Relaxed surfaces of RhHf7W5V7O48 (P1)

Miller indices refer to the conventional cell with roughly a = 9.6 Å, b = 12.9 Å, c = 9.4 Å, alpha = 90.0°, beta = 90.1°, gamma = 90.0°. A slab's termination, or an adsorbate's site, needn't be the most stable one. Unless it was free, the lattice is the bulk crystal's, which may come from another functional.

A (031) slab (14 Hf, 96 O, 2 Rh, 14 V and 10 W atoms), relaxed in r2SCAN with the first 68 atoms held:
136
Lattice="9.578 0 0 0.0095 31.1546 0 0 0 23.7127" pbc="T T F"
O 5.573 29.291 8.624
O 4.72 9.788 8.702
O 8.802 13.806 8.719
O 0.265 25.397 8.739
W 7.182 2.367 8.763
V 8.487 6.759 8.792
W 7.199 18.064 8.8
W 5.914 22.525 8.769
O 3.557 4.169 8.904
O 1.264 19.783 8.918
Hf 5.158 5.558 9.048
O 6.872 11.823 9.11
Hf 9.335 21.206 9.053
O 7.453 27.231 9.125
O 6.837 6.667 9.219
O 4.036 12.66 9.237
O 7.635 22.428 9.234
O 0.703 28.219 9.178
V 5.805 27.704 9.302
O 6.354 3.803 9.384
V 8.512 12.25 9.358
O 8.008 19.524 9.424
O 4.132 15.441 9.534
O 0.791 30.965 9.579
O 8.34 1.806 9.981
O 1.528 2.489 10.047
Hf 5.176 11.223 10.013
O 6.03 17.495 9.985
O 3.274 18.045 10.014
Hf 9.184 26.77 10.048
O 4.005 0.042 10.245
O 9.463 6.615 10.184
O 0.821 15.743 10.196
O 4.863 22.321 10.188
O 4.73 5.703 11.026
O 8.824 12.248 11.022
Rh 4.441 16.758 10.99
O 0.079 21.373 11.047
O 5.441 27.746 10.972
Hf 0.369 1.076 11.168
O 6.359 9.908 11.239
O 8.04 25.329 11.204
O 3.615 10.526 11.284
O 1.211 26.068 11.297
O 5.558 12.603 11.606
O 8.837 28.063 11.657
O 1.603 8.522 11.768
V 1.259 15.685 11.827
V 3.675 0.059 11.908
O 5.627 15.476 11.932
O 2.718 21.168 11.943
O 3.203 24.032 11.856
O 2.1 5.706 11.979
O 2.896 16.053 11.988
O 8.789 30.837 12.003
O 2.053 0.512 12.146
Hf 0.396 6.764 12.145
Hf 4.39 22.247 12.23
V 3.756 5.597 12.43
O 8.403 8.202 12.393
V 1.068 21.127 12.412
O 6.006 23.646 12.379
O 9.515 2.515 12.536
W 2.448 9.908 12.471
O 0.952 14.1 12.47
O 4.785 18.044 12.459
W 2.377 25.469 12.485
O 3.948 29.673 12.565
O 4.592 8.929 6.162
O 9.415 24.456 6.279
O 2.46 24.858 6.875
O 4.66 14.302 7.138
O 0.13 29.963 7.151
O 7.972 2.787 7.314
O 1.291 3.461 7.341
O 6.438 18.466 7.332
O 3.555 19.091 7.345
Hf 0.436 9.677 7.351
O 2.194 9.093 7.533
V 0.78 24.313 7.536
Rh 4.089 25.249 7.464
V 3.993 8.685 7.606
O 1.553 17.098 7.735
O 5.594 21.241 7.705
O 3.267 1.451 7.817
O 8.806 5.589 7.786
O 8.874 8.337 7.893
O 1.977 14.307 7.927
O 5.519 24.067 7.874
O 2.82 29.813 7.899
O 4.256 7.01 8.051
O 0.69 22.619 8.087
O 5.983 1.058 8.343
Hf 0.47 15.472 8.312
Hf 4.349 30.917 8.34
V 3.736 14.206 8.433
O 8.407 16.743 8.383
V 1.079 29.737 8.406
W 2.371 2.865 8.512
O 0.025 11.146 8.513
W 2.46 18.484 8.493
O 4.693 26.605 8.567
O 4.788 1.182 12.748
W 5.943 13.929 12.741
W 7.201 24.952 12.739
W 7.224 9.512 12.759
O 0.182 16.744 12.784
V 8.46 29.307 12.783
O 1.249 11.232 12.918
Hf 9.283 12.545 12.873
Hf 5.218 28.022 12.862
O 3.567 26.774 12.963
O 9.089 5.331 13.13
O 5.277 20.796 13.147
O 4.111 4.04 13.344
O 7.724 13.797 13.275
O 0.639 19.59 13.312
O 6.711 29.201 13.278
O 4.096 6.792 13.405
O 8.083 10.977 13.441
O 0.833 22.292 13.447
O 6.316 26.385 13.42
O 7.361 18.634 13.53
V 5.545 19.057 13.539
V 8.806 3.634 13.593
O 7.005 3.242 13.665
Hf 5.243 2.66 13.849
Hf 9.137 18.191 13.848
O 6.138 8.956 13.941
O 3.2 9.453 13.926
O 8.284 24.372 13.914
O 1.582 25.031 13.926
O 4.927 13.779 14.109
O 9.383 29.161 14.073
O 9.393 3.409 15.047
O 5.009 18.762 15.01

A (031) slab (14 Hf, 96 O, 2 Rh, 14 V and 10 W atoms), relaxed in r2SCAN with the first 42 atoms held:
136
Lattice="9.578 0 0 0.0095 31.1546 0 0 0 23.7127" pbc="T T F"
O 4.592 8.929 6.164
O 9.415 24.456 6.281
O 2.46 24.858 6.876
O 4.66 14.302 7.14
O 0.13 29.963 7.152
O 7.972 2.787 7.316
O 1.291 3.461 7.342
O 6.438 18.466 7.333
O 3.555 19.091 7.346
Hf 0.436 9.677 7.353
O 2.194 9.093 7.534
V 0.78 24.313 7.538
Rh 4.089 25.249 7.465
V 3.993 8.685 7.608
O 1.553 17.098 7.737
O 5.594 21.241 7.707
O 3.267 1.451 7.818
O 8.806 5.589 7.787
O 8.874 8.337 7.895
O 1.977 14.307 7.929
O 5.519 24.067 7.876
O 2.82 29.813 7.901
O 4.256 7.01 8.052
O 0.69 22.619 8.089
O 5.983 1.058 8.345
Hf 0.47 15.472 8.314
Hf 4.349 30.917 8.341
V 3.736 14.206 8.434
O 8.407 16.743 8.384
V 1.079 29.737 8.408
W 2.371 2.865 8.514
O 0.025 11.146 8.515
W 2.46 18.484 8.495
O 4.693 26.605 8.568
O 5.573 29.291 8.626
O 4.72 9.788 8.703
O 8.802 13.806 8.721
O 0.265 25.397 8.74
W 7.182 2.367 8.764
V 8.487 6.759 8.793
W 7.199 18.064 8.802
W 5.914 22.525 8.771
O 3.575 4.21 8.809
O 1.273 19.826 8.861
O 7.655 22.415 9.146
O 7.436 27.217 9.14
Hf 5.073 5.561 9.195
O 6.832 6.64 9.197
O 6.911 11.825 9.152
O 4.034 12.62 9.22
Hf 9.397 21.213 9.197
V 5.851 27.724 9.235
O 0.732 28.187 9.163
O 6.278 3.865 9.279
V 8.498 12.279 9.313
O 8.086 19.592 9.305
O 4.053 15.429 9.575
O 0.815 30.981 9.599
O 8.315 1.829 10.043
O 1.545 2.476 10.045
O 6.036 17.479 10.005
O 3.252 18.015 10.011
Hf 5.051 11.218 10.109
O 9.556 6.702 10.195
O 4.87 22.289 10.247
Hf 9.322 26.82 10.187
O 0.801 15.718 10.253
O 4.074 31.151 10.292
O 5.446 27.843 10.912
O 4.62 5.931 11.028
O 8.924 12.297 10.975
Rh 4.458 16.784 10.969
O 0.138 21.604 11.046
Hf 0.327 1.061 11.114
O 6.385 9.974 11.308
O 8.15 25.371 11.307
O 3.533 10.521 11.357
O 1.342 26.134 11.407
O 5.579 12.606 11.636
O 8.723 28.125 11.598
O 5.674 15.508 11.909
V 1.27 15.768 11.899
V 3.712 0.104 11.962
O 2.879 16.108 11.997
Hf 0.323 6.875 12.09
O 2.721 21.434 12.143
O 8.824 30.939 12.146
O 2.128 0.531 12.156
Hf 4.48 22.448 12.193
O 2.068 5.86 12.257
O 4.863 18.21 12.285
O 1.516 8.591 12.41
O 0.061 2.633 12.464
V 3.751 5.83 12.55
V 1.064 21.497 12.535
O 6.127 23.61 12.51
O 3.366 24.159 12.534
O 8.394 8.205 12.554
O 4.754 1.352 12.731
W 2.46 10.095 12.748
W 5.925 13.967 12.75
O 0.903 14.289 12.682
O 0.309 17.038 12.74
O 4.02 29.802 12.742
W 7.25 9.58 12.827
Hf 9.26 12.655 12.836
W 7.246 25.01 12.809
W 2.396 25.695 12.809
Hf 5.273 28.133 12.802
V 8.476 29.351 12.812
O 8.972 5.384 12.964
O 1.314 11.471 13.069
O 5.287 20.922 13.113
O 3.551 27.04 13.149
O 7.69 13.848 13.307
O 6.767 29.268 13.346
O 4.246 4.296 13.423
O 4.125 7.079 13.438
O 8.155 11.042 13.446
O 0.806 22.781 13.411
O 6.272 26.436 13.359
V 8.854 3.71 13.505
O 7.38 18.782 13.494
V 5.545 19.189 13.45
O 0.557 20.006 13.469
O 7.067 3.218 13.62
Hf 5.275 2.796 13.847
Hf 9.173 18.447 13.811
O 6.149 9.122 14.035
O 9.441 29.072 14.04
O 4.874 13.859 14.092
O 8.296 24.58 14.073
O 3.356 9.912 14.174
O 1.471 25.54 14.217
O 4.966 18.822 14.889
O 9.479 3.582 14.96

A (031) slab with H2O added as an adsorbate (2 H, 14 Hf, 97 O, 2 Rh, 14 V and 10 W atoms), relaxed in r2SCAN with the first 42 atoms held:
139
Lattice="9.578 0 0 0.0095 31.1546 0 0 0 23.7127" pbc="T T F"
O 4.592 8.929 6.164
O 9.415 24.456 6.281
O 2.46 24.858 6.876
O 4.66 14.302 7.14
O 0.13 29.963 7.152
O 7.972 2.787 7.316
O 1.291 3.461 7.342
O 6.438 18.466 7.333
O 3.555 19.091 7.346
Hf 0.436 9.677 7.353
O 2.194 9.093 7.534
V 0.78 24.313 7.538
Rh 4.089 25.249 7.465
V 3.993 8.685 7.608
O 1.553 17.098 7.737
O 5.594 21.241 7.707
O 3.267 1.451 7.818
O 8.806 5.589 7.787
O 8.874 8.337 7.895
O 1.977 14.307 7.929
O 5.519 24.067 7.876
O 2.82 29.813 7.901
O 4.256 7.01 8.052
O 0.69 22.619 8.089
O 5.983 1.058 8.345
Hf 0.47 15.472 8.314
Hf 4.349 30.917 8.341
V 3.736 14.206 8.434
O 8.407 16.743 8.384
V 1.079 29.737 8.408
W 2.371 2.865 8.514
O 0.025 11.146 8.515
W 2.46 18.484 8.495
O 4.693 26.605 8.568
O 5.573 29.291 8.626
O 4.72 9.788 8.703
O 8.802 13.806 8.721
O 0.265 25.397 8.74
W 7.182 2.367 8.764
V 8.487 6.759 8.793
W 7.199 18.064 8.802
W 5.914 22.525 8.771
O 3.576 4.21 8.803
O 1.266 19.822 8.85
O 7.657 22.419 9.127
O 7.442 27.222 9.14
Hf 5.073 5.559 9.191
O 6.832 6.64 9.192
O 6.912 11.829 9.17
O 4.044 12.625 9.226
Hf 9.396 21.215 9.175
V 5.855 27.724 9.233
O 0.725 28.192 9.178
O 6.278 3.865 9.281
V 8.502 12.281 9.317
O 8.078 19.592 9.325
O 4.018 15.441 9.576
O 0.819 30.989 9.59
O 8.315 1.83 10.042
O 1.546 2.477 10.047
O 6.039 17.446 9.991
O 3.268 18.045 10.015
Hf 5.052 11.214 10.115
O 9.544 6.707 10.206
O 0.801 15.707 10.248
Hf 9.324 26.809 10.196
O 4.899 22.273 10.27
O 4.073 31.151 10.294
O 5.456 27.854 10.908
O 4.609 5.925 11.023
O 8.94 12.322 10.975
Rh 4.458 16.79 10.969
O 0.198 21.7 10.982
Hf 0.324 1.056 11.112
O 6.4 9.979 11.311
O 8.105 25.359 11.287
O 3.537 10.505 11.358
O 1.325 26.081 11.42
O 8.734 28.098 11.623
O 5.555 12.586 11.665
O 5.653 15.485 11.895
V 1.229 15.823 11.899
V 3.71 0.108 11.962
O 2.839 16.182 12.014
Hf 0.306 6.886 12.101
O 8.818 30.922 12.126
O 2.122 0.519 12.155
O 2.733 21.418 12.226
Hf 4.514 22.393 12.223
O 2.068 5.904 12.283
O 4.987 18.185 12.287
O 1.472 8.629 12.404
O 0.052 2.619 12.47
V 1.05 21.562 12.507
O 3.411 24.134 12.522
V 3.754 5.861 12.553
O 8.361 8.183 12.596
O 0.21 17.091 12.649
O 6.153 23.558 12.578
O 4.732 1.379 12.724
W 2.447 10.112 12.746
O 0.867 14.354 12.717
O 4.035 29.812 12.75
W 7.253 9.595 12.84
Hf 9.267 12.685 12.837
W 5.904 13.961 12.761
W 7.238 25 12.812
W 2.417 25.655 12.8
Hf 5.271 28.13 12.797
V 8.483 29.342 12.819
O 8.975 5.372 12.962
O 1.338 11.522 13.058
O 5.326 20.849 13.131
O 3.547 27.031 13.101
O 7.668 13.838 13.314
O 6.24 26.414 13.347
O 4.253 4.335 13.441
O 4.153 7.123 13.411
O 8.193 11.045 13.434
O 0.376 20.108 13.36
O 0.798 22.859 13.366
O 6.775 29.249 13.356
V 8.853 3.702 13.511
O 7.063 3.218 13.638
V 5.463 19.123 13.576
Hf 5.263 2.816 13.846
Hf 9.15 18.481 13.828
O 7.256 18.681 13.963
O 6.139 9.195 14.056
O 4.852 13.878 14.107
O 8.324 24.646 14.068
O 9.451 29.093 14.05
O 3.326 9.909 14.179
O 1.537 25.507 14.239
O 4.463 18.834 14.808
O 9.486 3.578 14.963
H 2.021 18.678 15.137
O 1.208 18.169 15.331
H 1.525 17.31 15.641

A (031) slab with H2O added as an adsorbate (2 H, 14 Hf, 97 O, 2 Rh, 14 V and 10 W atoms), relaxed in r2SCAN with the first 42 atoms held:
139
Lattice="9.578 0 0 0.0095 31.1546 0 0 0 23.7127" pbc="T T F"
O 4.592 8.929 6.164
O 9.415 24.456 6.281
O 2.46 24.858 6.876
O 4.66 14.302 7.14
O 0.13 29.963 7.152
O 7.972 2.787 7.316
O 1.291 3.461 7.342
O 6.438 18.466 7.333
O 3.555 19.091 7.346
Hf 0.436 9.677 7.353
O 2.194 9.093 7.534
V 0.78 24.313 7.538
Rh 4.089 25.249 7.465
V 3.993 8.685 7.608
O 1.553 17.098 7.737
O 5.594 21.241 7.707
O 3.267 1.451 7.818
O 8.806 5.589 7.787
O 8.874 8.337 7.895
O 1.977 14.307 7.929
O 5.519 24.067 7.876
O 2.82 29.813 7.901
O 4.256 7.01 8.052
O 0.69 22.619 8.089
O 5.983 1.058 8.345
Hf 0.47 15.472 8.314
Hf 4.349 30.917 8.341
V 3.736 14.206 8.434
O 8.407 16.743 8.384
V 1.079 29.737 8.408
W 2.371 2.865 8.514
O 0.025 11.146 8.515
W 2.46 18.484 8.495
O 4.693 26.605 8.568
O 5.573 29.291 8.626
O 4.72 9.788 8.703
O 8.802 13.806 8.721
O 0.265 25.397 8.74
W 7.182 2.367 8.764
V 8.487 6.759 8.793
W 7.199 18.064 8.802
W 5.914 22.525 8.771
O 3.572 4.222 8.807
O 1.272 19.824 8.856
O 7.655 22.413 9.147
Hf 5.08 5.542 9.194
O 6.83 6.641 9.203
O 6.919 11.815 9.185
O 4.029 12.617 9.211
Hf 9.397 21.215 9.194
O 7.431 27.216 9.153
V 5.846 27.727 9.243
O 0.731 28.187 9.157
O 6.279 3.881 9.258
V 8.506 12.281 9.323
O 8.087 19.59 9.305
O 4.054 15.425 9.576
O 0.816 30.985 9.601
O 8.32 1.829 10.032
O 1.543 2.492 10.043
O 6.036 17.477 10.006
O 3.252 18.018 10.012
Hf 5.038 11.225 10.109
O 9.564 6.717 10.19
O 4.87 22.294 10.249
Hf 9.322 26.824 10.189
O 0.799 15.72 10.253
O 4.052 31.135 10.275
O 5.436 27.858 10.916
O 8.951 12.303 10.98
Rh 4.457 16.788 10.968
O 0.148 21.595 11.043
Hf 0.34 1.06 11.124
O 4.692 5.761 11.099
O 3.477 10.561 11.333
O 8.158 25.381 11.328
O 6.3 9.966 11.365
O 1.351 26.146 11.401
O 5.569 12.612 11.633
O 8.738 28.139 11.59
O 5.67 15.512 11.911
V 1.265 15.785 11.899
V 3.732 0.142 11.954
O 2.875 16.115 11.996
Hf 0.309 6.936 12.082
O 2.147 0.595 12.159
O 2.108 5.927 12.219
O 2.722 21.453 12.168
Hf 4.485 22.464 12.195
O 8.843 30.95 12.166
O 4.865 18.215 12.28
O 0.035 2.675 12.421
O 8.383 8.246 12.515
O 1.529 8.615 12.454
V 1.061 21.515 12.541
O 6.13 23.618 12.521
O 3.373 24.176 12.531
O 4.803 1.398 12.593
V 3.753 5.843 12.56
O 0.891 14.309 12.69
O 0.313 17.063 12.732
W 2.458 10.136 12.761
Hf 9.255 12.679 12.846
W 5.915 13.972 12.751
W 7.239 25.028 12.824
W 2.402 25.713 12.806
Hf 5.266 28.167 12.807
V 8.495 29.353 12.818
O 4.046 29.843 12.751
W 7.225 9.597 12.853
O 9.044 5.438 12.974
O 1.302 11.492 13.127
O 5.29 20.928 13.107
O 3.548 27.063 13.152
O 7.679 13.858 13.312
O 6.789 29.262 13.347
O 4.169 7.118 13.384
O 8.129 11.066 13.443
V 5.541 19.198 13.448
O 0.787 22.81 13.395
O 6.253 26.449 13.354
V 8.876 3.746 13.504
O 7.375 18.788 13.505
O 0.545 20.033 13.488
O 7.098 3.349 13.63
O 3.95 4.253 13.686
Hf 9.172 18.464 13.816
Hf 5.34 2.701 13.916
O 9.461 29.058 14.04
H 3.102 4.096 14.132
O 6.186 9.101 14.1
O 3.417 9.96 14.147
O 4.857 13.863 14.088
O 8.275 24.612 14.104
O 1.47 25.551 14.21
O 0.021 3.602 14.914
O 4.952 18.835 14.884
O 5.034 2.024 15.651
H 5.215 1.646 16.509

A (031) slab with H2O added as an adsorbate (2 H, 14 Hf, 97 O, 2 Rh, 14 V and 10 W atoms), relaxed in r2SCAN with the first 42 atoms held:
139
Lattice="9.578 0 0 0.0095 31.1546 0 0 0 23.7127" pbc="T T F"
O 4.592 8.929 6.164
O 9.415 24.456 6.281
O 2.46 24.858 6.876
O 4.66 14.302 7.14
O 0.13 29.963 7.152
O 7.972 2.787 7.316
O 1.291 3.461 7.342
O 6.438 18.466 7.333
O 3.555 19.091 7.346
Hf 0.436 9.677 7.353
O 2.194 9.093 7.534
V 0.78 24.313 7.538
Rh 4.089 25.249 7.465
V 3.993 8.685 7.608
O 1.553 17.098 7.737
O 5.594 21.241 7.707
O 3.267 1.451 7.818
O 8.806 5.589 7.787
O 8.874 8.337 7.895
O 1.977 14.307 7.929
O 5.519 24.067 7.876
O 2.82 29.813 7.901
O 4.256 7.01 8.052
O 0.69 22.619 8.089
O 5.983 1.058 8.345
Hf 0.47 15.472 8.314
Hf 4.349 30.917 8.341
V 3.736 14.206 8.434
O 8.407 16.743 8.384
V 1.079 29.737 8.408
W 2.371 2.865 8.514
O 0.025 11.146 8.515
W 2.46 18.484 8.495
O 4.693 26.605 8.568
O 5.573 29.291 8.626
O 4.72 9.788 8.703
O 8.802 13.806 8.721
O 0.265 25.397 8.74
W 7.182 2.367 8.764
V 8.487 6.759 8.793
W 7.199 18.064 8.802
W 5.914 22.525 8.771
O 3.577 4.215 8.765
O 1.272 19.822 8.86
O 7.655 22.41 9.147
O 7.439 27.221 9.14
Hf 5.081 5.563 9.166
O 6.826 6.643 9.215
O 6.918 11.835 9.152
O 4.031 12.614 9.211
Hf 9.396 21.219 9.196
V 5.852 27.725 9.239
O 0.713 28.21 9.198
O 6.266 3.881 9.269
V 8.507 12.283 9.322
O 8.088 19.587 9.306
O 0.842 31.044 9.545
O 4.056 15.419 9.578
O 8.358 1.855 10.001
O 6.039 17.47 10.006
O 3.256 18.009 10.009
O 1.643 2.56 10.139
Hf 5.059 11.235 10.097
O 9.553 6.679 10.192
O 4.867 22.272 10.241
Hf 9.316 26.807 10.198
O 0.798 15.718 10.253
O 4.053 31.128 10.266
O 5.454 27.829 10.912
O 4.423 5.982 10.975
O 8.944 12.299 10.983
Rh 4.46 16.781 10.969
O 0.138 21.599 11.046
Hf 0.319 1.012 11.142
O 6.42 9.965 11.26
O 8.135 25.333 11.27
H 2.685 3.107 11.413
O 3.545 10.556 11.356
O 1.339 26.101 11.407
O 5.605 12.595 11.633
O 8.713 28.06 11.64
O 5.672 15.497 11.915
V 1.265 15.776 11.899
V 3.693 0.044 11.957
O 3.346 3.546 12.023
O 2.873 16.111 11.995
O 2.104 0.535 12.135
Hf 0.214 6.915 12.098
O 1.333 8.741 12.083
O 2.724 21.377 12.123
O 8.794 30.877 12.078
Hf 4.475 22.42 12.19
V 3.524 5.32 12.288
O 4.871 18.202 12.28
O 0.005 2.58 12.456
V 1.074 21.474 12.529
O 6.124 23.57 12.489
O 3.348 24.102 12.535
O 2.092 6.142 12.567
O 8.287 8.15 12.642
O 4.727 1.221 12.675
W 2.373 10.092 12.652
O 0.896 14.29 12.678
O 0.301 17.033 12.744
O 3.966 29.706 12.702
O 8.97 5.34 12.837
W 7.201 9.596 12.823
Hf 9.265 12.666 12.85
W 5.927 13.96 12.754
W 7.241 24.976 12.781
W 2.384 25.647 12.811
Hf 5.253 28.108 12.808
V 8.457 29.313 12.823
O 6.832 3.325 12.966
O 1.33 11.502 13.146
O 5.278 20.899 13.137
O 3.556 26.967 13.156
V 8.574 3.658 13.311
O 7.688 13.839 13.328
O 6.265 26.39 13.337
O 8.148 11.029 13.43
O 0.847 22.759 13.408
O 6.759 29.217 13.36
Hf 5.034 2.993 13.501
O 7.369 18.76 13.536
V 5.534 19.171 13.467
O 0.54 19.995 13.472
O 4.494 5.109 13.607
Hf 9.167 18.437 13.833
O 6.011 9.219 13.974
O 3.19 9.555 14.038
O 8.301 24.545 14.037
O 9.437 29.081 14.046
O 4.861 13.834 14.083
O 1.455 25.502 14.218
O 8.831 3.495 14.864
O 4.931 18.791 14.892
O 4.921 2.626 15.347
H 5.293 2.398 16.197

A (031) slab with H2O added as an adsorbate (2 H, 14 Hf, 97 O, 2 Rh, 14 V and 10 W atoms), relaxed in r2SCAN with the first 44 atoms held:
139
Lattice="9.578 0 0 0.0095 31.1546 0 0 0 23.7127" pbc="T T F"
O 9.393 3.409 6.164
O 5.009 18.762 6.201
O 4.927 13.779 7.102
O 9.383 29.161 7.138
O 6.138 8.956 7.271
O 3.2 9.453 7.285
O 8.284 24.372 7.297
O 1.582 25.031 7.285
Hf 5.243 2.66 7.363
Hf 9.137 18.191 7.363
O 7.005 3.242 7.546
V 8.806 3.634 7.618
O 7.361 18.634 7.681
V 5.545 19.057 7.672
O 4.096 6.792 7.806
O 8.083 10.977 7.77
O 0.833 22.292 7.764
O 6.316 26.385 7.791
O 4.111 4.04 7.868
O 7.724 13.797 7.937
O 0.639 19.59 7.899
O 6.711 29.201 7.933
O 9.089 5.331 8.081
O 5.277 20.796 8.064
O 3.567 26.774 8.249
O 1.249 11.232 8.293
Hf 9.283 12.545 8.339
Hf 5.218 28.022 8.349
O 0.182 16.744 8.428
V 8.46 29.307 8.428
O 4.788 1.182 8.463
W 7.224 9.512 8.453
W 5.943 13.929 8.47
W 7.201 24.952 8.473
O 3.948 29.673 8.647
O 9.515 2.515 8.676
W 2.448 9.908 8.74
O 0.952 14.1 8.741
W 2.377 25.469 8.726
V 3.756 5.597 8.781
O 8.403 8.202 8.818
O 4.785 18.044 8.752
V 1.068 21.127 8.799
O 6.006 23.646 8.832
O 2.081 0.536 9.093
O 2.867 16.076 9.145
Hf 4.49 22.239 9.148
O 2.095 5.746 9.182
Hf 0.308 6.736 9.202
O 3.299 23.968 9.221
O 8.773 30.867 9.181
V 3.654 0.049 9.262
O 1.524 8.474 9.325
O 5.658 15.478 9.282
V 1.281 15.662 9.316
O 2.72 21.211 9.263
O 5.594 12.594 9.613
O 8.762 28.038 9.574
O 6.371 9.938 9.961
O 3.603 10.511 9.97
O 8.061 25.343 9.986
O 1.248 26.045 9.988
Hf 0.247 1.063 10.171
O 4.789 5.666 10.205
O 8.918 12.292 10.244
Rh 4.421 16.736 10.22
O 9.536 21.283 10.168
O 5.454 27.789 10.27
O 4.076 0.043 10.91
O 0.803 15.721 10.947
O 9.379 6.312 10.998
O 5.027 21.827 11.01
Hf 9.219 26.795 11.097
Hf 5.137 11.213 11.177
O 3.165 17.94 11.204
O 8.251 1.801 11.336
O 1.51 2.464 11.258
O 6.003 17.381 11.281
O 3.95 15.346 11.532
O 0.844 30.915 11.571
V 8.583 12.178 11.934
V 5.81 27.715 11.967
Hf 5.091 5.464 12.109
O 6.995 11.732 12.124
O 4.119 12.577 12.112
Hf 9.311 21.007 12.064
O 7.381 27.187 12.119
O 0.697 28.114 12.104
O 8.114 19.297 12.155
O 6.836 6.515 12.278
O 6.233 3.763 12.381
O 0.098 25.276 12.441
O 3.492 4.272 12.519
V 8.523 6.468 12.528
O 4.787 9.708 12.47
O 1.299 19.815 12.471
W 7.152 17.797 12.586
O 7.545 22.011 12.559
W 5.785 22.343 12.59
O 5.616 29.269 12.64
W 7.177 2.234 12.728
O 0.071 10.97 12.674
O 8.862 13.65 12.692
O 4.654 26.669 12.737
W 2.38 2.853 12.777
V 3.747 14.196 12.768
Hf 0.496 15.359 12.833
W 2.42 18.407 12.754
O 5.434 24.097 12.84
V 1.092 29.685 12.783
Hf 4.342 30.86 12.81
O 8.299 16.428 12.945
O 0.699 22.536 12.879
O 6.029 0.888 13.067
O 4.209 6.996 13.06
O 9.119 8.005 13.323
O 2.017 14.244 13.313
O 2.813 29.76 13.286
O 3.344 1.434 13.355
O 8.86 5.241 13.454
O 1.443 17.046 13.466
V 4.138 8.633 13.641
V 0.709 24.156 13.552
Rh 4.034 25.166 13.623
Hf 0.533 9.499 13.842
O 5.045 21.471 13.842
O 3.596 18.858 13.891
O 1.286 3.264 14.009
O 2.386 9.121 13.964
O 4.717 14.497 13.993
O 6.328 18.13 14.032
O 0.148 29.983 14.019
O 8.079 2.437 14.146
O 2.42 24.719 14.179
O 9.401 24.178 14.866
O 5.011 8.767 14.971
H 7.943 9.342 15.54
O 8.806 9.785 15.596
H 8.73 10.493 16.246

A (031) slab with H2O added as an adsorbate (2 H, 14 Hf, 97 O, 2 Rh, 14 V and 10 W atoms), relaxed in r2SCAN with the first 42 atoms held:
139
Lattice="9.578 0 0 0.0095 31.1546 0 0 0 23.7127" pbc="T T F"
O 4.592 8.929 6.164
O 9.415 24.456 6.281
O 2.46 24.858 6.876
O 4.66 14.302 7.14
O 0.13 29.963 7.152
O 7.972 2.787 7.316
O 1.291 3.461 7.342
O 6.438 18.466 7.333
O 3.555 19.091 7.346
Hf 0.436 9.677 7.353
O 2.194 9.093 7.534
V 0.78 24.313 7.538
Rh 4.089 25.249 7.465
V 3.993 8.685 7.608
O 1.553 17.098 7.737
O 5.594 21.241 7.707
O 3.267 1.451 7.818
O 8.806 5.589 7.787
O 8.874 8.337 7.895
O 1.977 14.307 7.929
O 5.519 24.067 7.876
O 2.82 29.813 7.901
O 4.256 7.01 8.052
O 0.69 22.619 8.089
O 5.983 1.058 8.345
Hf 0.47 15.472 8.314
Hf 4.349 30.917 8.341
V 3.736 14.206 8.434
O 8.407 16.743 8.384
V 1.079 29.737 8.408
W 2.371 2.865 8.514
O 0.025 11.146 8.515
W 2.46 18.484 8.495
O 4.693 26.605 8.568
O 5.573 29.291 8.626
O 4.72 9.788 8.703
O 8.802 13.806 8.721
O 0.265 25.397 8.74
W 7.182 2.367 8.764
V 8.487 6.759 8.793
W 7.199 18.064 8.802
W 5.914 22.525 8.771
O 3.583 4.202 8.791
O 1.273 19.827 8.857
O 6.901 11.831 9.149
O 7.655 22.415 9.146
Hf 5.078 5.561 9.166
O 6.827 6.649 9.163
O 4.035 12.621 9.232
Hf 9.398 21.212 9.195
O 7.428 27.218 9.168
V 5.842 27.729 9.245
O 0.724 28.19 9.164
O 6.288 3.864 9.299
V 8.489 12.278 9.308
O 8.086 19.593 9.306
O 4.053 15.435 9.566
O 0.831 30.985 9.602
O 8.323 1.802 10.023
O 6.037 17.48 10.007
O 3.254 18.019 10.012
O 1.543 2.496 10.052
Hf 5.046 11.21 10.121
O 9.496 6.668 10.242
Hf 9.324 26.819 10.192
O 4.059 -0.001 10.287
O 0.801 15.718 10.253
O 4.874 22.304 10.255
O 5.419 27.883 10.913
O 4.581 6.009 10.961
O 8.907 12.309 10.97
Rh 4.459 16.782 10.966
O 0.151 21.598 11.043
Hf 0.34 1.067 11.112
O 6.433 9.985 11.289
O 8.158 25.373 11.328
O 3.566 10.45 11.381
O 1.36 26.15 11.399
O 8.743 28.114 11.616
O 5.558 12.591 11.656
O 5.678 15.497 11.897
V 1.27 15.774 11.899
V 3.756 0.192 11.957
O 2.881 16.101 11.993
Hf 0.275 6.836 12.139
O 2.171 0.632 12.173
O 2.721 21.488 12.188
Hf 4.493 22.473 12.201
O 8.883 30.918 12.156
O 2.054 5.872 12.271
O 4.868 18.201 12.291
O 9.5 2.625 12.448
O 1.443 8.583 12.415
V 3.75 5.942 12.498
V 1.055 21.527 12.547
O 6.138 23.624 12.55
O 3.394 24.208 12.533
O 4.823 1.471 12.612
O 8.326 8.14 12.623
W 2.442 10.057 12.747
O 0.893 14.302 12.69
O 0.322 17.06 12.732
W 7.248 9.581 12.833
Hf 9.268 12.651 12.827
W 5.921 13.962 12.752
W 7.24 25.043 12.83
W 2.416 25.736 12.806
Hf 5.269 28.191 12.803
V 8.511 29.341 12.83
O 4.082 29.912 12.785
O 1.335 11.476 12.995
O 8.981 5.334 13.073
O 5.298 20.926 13.086
O 3.542 27.109 13.152
O 4.089 7.255 13.308
O 7.685 13.827 13.306
O 6.246 26.469 13.336
O 4.375 4.471 13.367
O 8.204 11.015 13.44
V 5.551 19.196 13.442
O 0.756 22.815 13.402
O 6.8 29.274 13.356
O 7.384 18.787 13.497
O 0.553 20.036 13.483
V 8.91 3.661 13.641
Hf 5.283 2.891 13.823
Hf 9.181 18.464 13.806
O 7.151 3.2 14.011
O 6.098 9.219 14.028
O 4.874 13.878 14.1
O 8.277 24.657 14.118
O 9.474 29.057 14.061
O 3.267 9.897 14.217
O 1.485 25.562 14.209
O 0.275 3.502 14.929
O 4.967 18.85 14.885
H 2.906 2.976 15.258
O 3.746 2.497 15.388
H 3.514 1.647 15.782
